Relaxed structures: Pnma CaSc2O4(101) on Pmc21 AlGaN2(010) [wurtzite (10-10)]

1 cell of CaSc2O4(101) on 3 of AlGaN2(010), with [010] along [100]; the film is strained by +4.8% and +0.1% in the plane and −1.7% along its normal. The learned potential PET-MAD placed the film on the substrate, for up to three pairs of terminations. DFT then relaxed up to 6 Å on each side of the interface, with the rest of the substrate held and the rest of the film rigid, and the same atoms of each slab alone.

The interface (24 Al, 12 Ca, 24 Ga, 48 N, 48 O and 24 Sc atoms), relaxed in r2SCAN+rVV10:
180
Lattice="3.1415 0 0 0 15.2632 0 0 0 56" pbc="T T F"
N 0 1.965 6.673
N 0 7.053 6.673
N 0 12.14 6.673
Ga 3.141 0.17 6.886
Ga 3.141 5.258 6.886
Ga 3.141 10.345 6.886
Al 1.572 2.531 7.435
Al 1.572 7.619 7.435
Al 1.572 12.707 7.435
N 1.571 4.422 7.542
N 1.571 9.51 7.542
N 1.571 14.598 7.542
N 1.57 1.895 9.277
N 1.57 6.983 9.277
N 1.57 12.07 9.277
Al 1.571 0.012 9.361
Al 1.571 5.1 9.361
Al 1.571 10.187 9.361
Ga 3.141 2.53 10.204
N 3.141 4.499 10.186
Ga 3.141 7.618 10.204
N 3.141 9.587 10.186
Ga 3.141 12.706 10.204
N 3.141 14.674 10.186
Ga 0 0.002 12.044
Ga 0 5.09 12.044
Ga 0 10.178 12.044
N 0 1.963 12.073
N 0 7.051 12.073
N 0 12.139 12.073
Al 1.571 2.544 12.945
Al 1.571 7.632 12.945
Al 1.571 12.72 12.945
N 1.571 4.433 12.982
N 1.571 9.52 12.982
N 1.571 14.608 12.982
Al 1.571 0 14.748
N 1.571 1.889 14.71
Al 1.571 5.088 14.748
N 1.571 6.976 14.71
Al 1.571 10.176 14.748
N 1.571 12.064 14.71
Ga 0 2.546 15.649
N 0 4.507 15.62
Ga 0 7.634 15.649
N 0 9.595 15.62
Ga 0 12.722 15.649
N 0 14.683 15.62
Ga 0 0.002 17.479
N 0 1.963 17.508
Ga 0 5.09 17.479
N 0 7.051 17.508
Ga 0 10.178 17.479
N 0 12.139 17.508
Al 1.571 2.544 18.38
N 1.571 4.433 18.418
Al 1.571 7.632 18.38
N 1.571 9.52 18.418
Al 1.571 12.72 18.38
N 1.571 14.608 18.418
N 1.571 1.889 20.145
N 1.571 6.976 20.145
N 1.571 12.064 20.145
Al 1.571 0 20.183
Al 1.571 5.088 20.183
Al 1.571 10.176 20.183
Ga 0 2.546 21.084
N 0 4.507 21.055
Ga 0 7.634 21.084
N 0 9.595 21.055
Ga 0 12.722 21.084
N 0 14.683 21.055
N 0.017 1.962 22.949
Ga 0.018 5.088 22.943
N 0.023 7.04 22.949
Ga 3.124 10.158 22.917
N 3.081 12.129 22.898
Ga 0.007 15.259 22.92
Al 1.504 12.724 23.725
Al 1.59 2.564 23.78
Al 1.597 7.619 23.83
N 1.554 9.504 23.837
N 1.59 4.445 23.9
N 1.58 14.616 23.851
N 1.396 12.035 25.439
N 1.606 1.841 25.601
N 1.64 7.021 25.638
Al 1.521 10.165 25.622
Al 1.622 15.197 25.682
Al 1.61 5.127 25.755
Ga 0.034 2.697 26.237
Ga 2.946 12.692 26.279
N 0.04 4.484 26.532
Ga 0.073 7.797 26.5
N 3.093 9.707 26.536
N 0.061 14.604 26.52
O 2.332 12.431 28.084
O 0.427 7.446 28.331
Sc 0.546 14.004 28.632
Ca 0.659 10.765 28.765
Sc 2.009 7.096 29.529
O 2.148 15.049 29.478
O 2.078 5.141 30.075
O 0.606 12.771 30.35
Sc 0.512 3.881 30.439
O 2.157 10.137 30.493
O 2.096 2.464 30.888
Ca 0.57 0.515 31.03
O 0.505 7.421 31.008
Sc 2.169 12.348 31.508
Sc 0.55 9.398 31.83
O 0.528 4.271 32.406
Ca 2.108 6.233 32.381
O 2.132 14.286 32.549
O 0.57 11.381 32.722
Sc 2.108 2.874 33.013
O 2.124 8.866 33.068
O 0.541 1.552 33.345
Sc 0.55 14.683 33.933
O 0.549 6.658 34.081
Ca 2.121 11.109 34.495
O 2.121 3.676 34.948
Sc 2.12 7.92 34.903
O 0.55 12.966 35.148
O 2.121 15.255 35.264
Sc 0.55 5.037 35.51
O 0.548 9.281 35.465
Ca 0.549 1.849 35.918
O 2.12 6.298 36.33
Sc 2.121 13.538 36.483
O 2.121 11.434 37.028
O 0.55 4.047 37.354
Sc 0.551 10.107 37.407
O 2.121 1.502 37.681
O 0.551 13.898 37.907
O 2.121 8.709 38.014
Ca 0.549 6.816 38.101
Sc 2.121 3.496 38.555
Sc 0.55 0.591 38.923
Ca 2.121 12.526 39.376
O 0.548 10.636 39.461
O 2.121 5.451 39.568
O 0.549 2.581 39.794
O 2.121 0.04 40.125
Sc 2.121 9.24 40.069
O 0.55 7.914 40.451
Sc 0.55 5.809 40.996
O 0.549 13.047 41.144
Ca 2.121 2.235 41.558
O 2.121 10.065 42.011
Sc 2.12 14.31 41.966
O 0.55 4.092 42.211
O 2.121 6.381 42.328
O 0.548 0.407 42.529
Sc 0.55 11.426 42.573
Ca 0.549 8.239 42.981
O 2.12 12.688 43.393
Sc 2.121 4.664 43.546
O 2.12 2.506 44.086
O 0.55 10.543 44.407
Sc 0.55 1.273 44.49
O 2.121 7.971 44.671
O 0.55 5.051 44.923
Ca 0.549 13.153 45.082
O 2.12 15.047 45.122
Sc 2.12 9.868 45.581
Sc 0.55 7.048 45.933
O 0.55 1.651 46.639
O 2.121 11.887 46.599
Ca 2.119 3.824 46.737
O 0.55 9.083 46.772
O 2.12 6.423 46.971
Sc 2.12 0.23 47.061
O 0.549 14.232 47.609
Sc 0.549 12.086 47.896
O 0.55 4.525 48.315
Ca 2.116 9.026 48.812
Sc 2.119 5.901 48.883
O 0.543 10.715 49.129
O 0.547 7.204 49.339

The strained slab of Pnma CaSc2O4(101) alone (12 Ca, 48 O and 24 Sc atoms), relaxed in r2SCAN+rVV10:
84
Lattice="3.1415 0 0 0 15.2632 0 0 0 34.56" pbc="T T F"
O 2.116 12.271 6.665
O 0.545 8.253 7.134
Sc 0.547 13.556 7.213
Ca 0.545 10.584 7.427
O 2.116 14.867 7.869
Sc 2.116 7.47 8.091
O 2.115 5.253 8.488
Sc 0.544 3.998 8.962
O 0.545 12.657 8.966
O 2.116 10.084 9.132
Ca 0.546 0.514 9.362
O 2.116 2.506 9.353
O 0.544 7.441 9.654
Sc 2.116 12.317 10.154
Sc 0.545 9.373 10.461
O 0.544 4.29 10.927
Ca 2.115 6.244 10.915
O 2.116 14.235 11.109
O 0.545 11.382 11.327
Sc 2.116 2.862 11.527
O 2.115 8.897 11.681
O 0.545 1.551 11.856
Sc 0.545 14.676 12.493
O 0.544 6.651 12.642
Ca 2.116 11.102 13.056
O 2.115 3.669 13.508
Sc 2.114 7.913 13.464
O 0.545 12.959 13.709
O 2.115 15.248 13.825
O 0.542 9.274 14.026
Sc 0.544 5.03 14.071
Ca 0.544 1.842 14.478
O 2.114 6.291 14.89
Sc 2.115 13.531 15.043
O 2.115 11.427 15.588
O 0.545 4.04 15.914
Sc 0.545 10.1 15.967
O 2.116 1.495 16.242
O 0.546 13.891 16.467
O 2.116 8.702 16.575
Ca 0.544 6.809 16.662
Sc 2.116 3.489 17.115
Sc 0.545 0.584 17.484
Ca 2.116 12.519 17.936
O 0.543 10.629 18.022
O 2.115 5.444 18.128
O 0.544 2.573 18.355
Sc 2.115 9.233 18.629
O 2.115 0.033 18.686
O 0.545 7.906 19.012
Sc 0.545 5.802 19.556
O 0.544 13.04 19.705
Ca 2.116 2.228 20.119
Sc 2.114 14.302 20.527
O 2.115 10.058 20.571
O 0.545 4.085 20.772
O 2.115 6.374 20.888
O 0.542 0.4 21.089
Sc 0.544 11.419 21.134
Ca 0.544 8.232 21.541
O 2.114 12.68 21.953
Sc 2.115 4.657 22.106
O 2.115 2.498 22.647
O 0.545 10.536 22.967
Sc 0.544 1.266 23.05
O 2.116 7.964 23.232
O 0.544 5.043 23.483
Ca 0.544 13.146 23.643
O 2.115 15.04 23.682
Sc 2.115 9.861 24.141
Sc 0.544 7.041 24.493
O 0.545 1.644 25.199
O 2.115 11.88 25.16
Ca 2.114 3.817 25.297
O 0.545 9.076 25.332
O 2.114 6.415 25.531
Sc 2.114 0.223 25.622
O 0.544 14.225 26.169
Sc 0.543 12.079 26.457
O 0.544 4.518 26.875
Sc 2.113 5.894 27.443
Ca 2.111 9.019 27.372
O 0.537 10.708 27.69
O 0.541 7.197 27.899
